Relaxed surfaces of Pb2BiNaS4 (P2/m)

Miller indices refer to the conventional cell with roughly a = 7.2 Å, b = 4.1 Å, c = 7.2 Å, beta = 109.5°. A slab's termination, or an adsorbate's site, needn't be the most stable one. Unless it was free, the lattice is the bulk crystal's, which may come from another functional.

A (10-1) slab (3 Bi, 3 Na, 6 Pb and 12 S atoms), relaxed in r2SCAN+rVV10 with the first 8 atoms held:
24
Lattice="4.12 0 0 0 8.278 0 0 0 29.3677" pbc="T T F"
S 0 0.043 13.177
Na 2.06 2.076 13.24
Pb 2.06 6.215 13.24
S 0 4.108 13.304
Pb 0 0.008 16.124
S 2.06 2.164 16.057
Bi 0 4.147 16.124
S 2.06 6.13 16.191
Pb 2.06 2.062 7.282
Na 2.06 6.126 7.433
S 0 4.087 7.494
S 0 8.156 7.543
S 2.06 1.936 10.096
Bi 0 8.212 10.105
Pb 0 4.111 10.153
S 2.06 6.247 10.285
Pb 2.06 2.074 19.101
Na 2.06 6.146 19.123
S 0 4.13 19.211
S 0 8.161 19.291
Bi 0 8.123 21.837
Pb 0 4.017 21.905
S 2.06 2.031 21.995
S 2.06 6.334 22.016

A (111) slab (4 Bi, 4 Na, 8 Pb and 16 S atoms), relaxed in r2SCAN+rVV10 with the first 16 atoms held:
32
Lattice="8.2053 0 0 0.1033 8.209 0 0 0 23.702" pbc="T T F"
S 6.141 6.161 10.33
Pb 0 0 10.391
Na 4.103 0 10.391
S 6.117 2.079 10.365
Pb 0.052 4.104 10.391
Bi 4.154 4.104 10.391
S 2.192 6.13 10.417
S 2.168 2.048 10.452
S 4.072 4.12 13.25
S 4.048 0.037 13.285
Bi 2.086 2.063 13.311
Pb 6.188 2.063 13.311
S 0.123 4.088 13.337
Na 2.137 6.167 13.311
Pb 6.24 6.167 13.311
S 0.099 0.006 13.372
S 0.133 4.018 7.497
S 4.359 8.108 7.519
Na 6.187 2.063 7.576
Pb 2.031 2.157 7.595
Pb 2.122 6.162 7.591
S 4.202 4.085 7.708
Bi 6.146 6.326 7.667
S 8.193 8.165 7.662
S 2.038 2.082 15.993
S 6.355 6.211 16.04
Bi 0.198 8.051 16.035
Pb 4.118 0.005 16.11
Pb 4.209 4.01 16.107
Na 0.053 4.104 16.126
S 6.107 2.149 16.205
S 1.984 6.269 16.183

A (10-2) slab (6 Bi, 6 Na, 12 Pb and 24 S atoms), relaxed in r2SCAN+rVV10 with the first 20 atoms held:
48
Lattice="8.2399 0 0 0 13.6869 0 0 0 25.2836" pbc="T T F"
Pb 2.06 0.664 10.898
Pb 6.18 0.664 10.898
Pb 0 7.507 10.898
Pb 4.12 7.507 10.898
S 0 2.601 11.728
S 4.12 2.601 11.728
S 2.06 9.491 11.746
S 6.18 9.491 11.746
Na 2.06 4.417 12.642
Na 6.18 4.417 12.642
Bi 0 11.261 12.642
Bi 4.12 11.261 12.642
S 2.06 13.031 13.538
S 6.18 13.031 13.538
S 0 6.234 13.556
S 4.12 6.234 13.556
Pb 0 1.328 14.386
Pb 4.12 1.328 14.386
Pb 2.06 8.171 14.386
Pb 6.18 8.171 14.386
Pb 8.236 0.335 7.527
Pb 2.075 7.144 7.614
S 1.891 2.061 8.298
S 6.271 2.096 8.298
S 0.109 8.638 8.497
S 4.006 8.664 8.462
Na 6.154 10.422 9.081
Na 2.077 10.566 9.175
Bi 8.207 3.68 9.344
Bi 4.21 3.775 9.417
S 8.21 12.552 9.715
S 2.124 5.569 10.042
S 6.08 5.503 10.08
S 4.127 12.335 10.282
S 0.007 10.187 15.002
S 1.96 3.331 15.203
S 6.244 3.266 15.242
S 4.09 9.97 15.569
Bi 0.09 5.06 15.867
Bi 4.087 5.155 15.94
Na 6.197 11.956 16.108
Na 2.034 12.099 16.202
S 4.229 0.197 16.787
S 8.126 0.171 16.822
S 2.151 6.739 16.986
S 6.011 6.774 16.985
Pb 6.195 1.691 17.669
Pb 4.116 8.5 17.757

A (100) slab (4 Bi, 4 Na, 8 Pb and 16 S atoms), relaxed in r2SCAN+rVV10 with the first 12 atoms held:
32
Lattice="7.101 0 0 0 8.2399 0 0 0 28.2656" pbc="T T F"
S 3.475 2.06 12.343
S 3.475 6.18 12.343
S 6.999 0 12.385
S 6.999 4.12 12.385
Pb 2.271 0 14.133
Pb 5.821 2.06 14.133
Pb 2.271 4.12 14.133
Pb 5.821 6.18 14.133
S 4.644 0 15.881
S 1.067 2.06 15.923
S 4.644 4.12 15.881
S 1.067 6.18 15.923
Pb 7.075 0.097 7.717
Pb 3.361 6.135 7.683
S 5.736 6.304 9.089
S 2.207 8.115 9.086
S 5.883 1.941 9.198
S 2.473 4.189 9.182
Na 1.128 2.133 10.712
Bi 4.837 0.096 10.786
Bi 4.556 4.138 10.779
Na 1.082 6.103 10.764
Bi 7.087 0.018 17.486
Na 3.46 1.983 17.502
Bi 6.806 4.216 17.48
Na 3.414 6.253 17.554
S 2.069 0.07 19.084
S 5.76 6.061 19.067
S 5.907 2.184 19.177
S 2.335 3.995 19.179
Pb 4.568 4.217 20.549
Pb 1.181 2.015 20.583
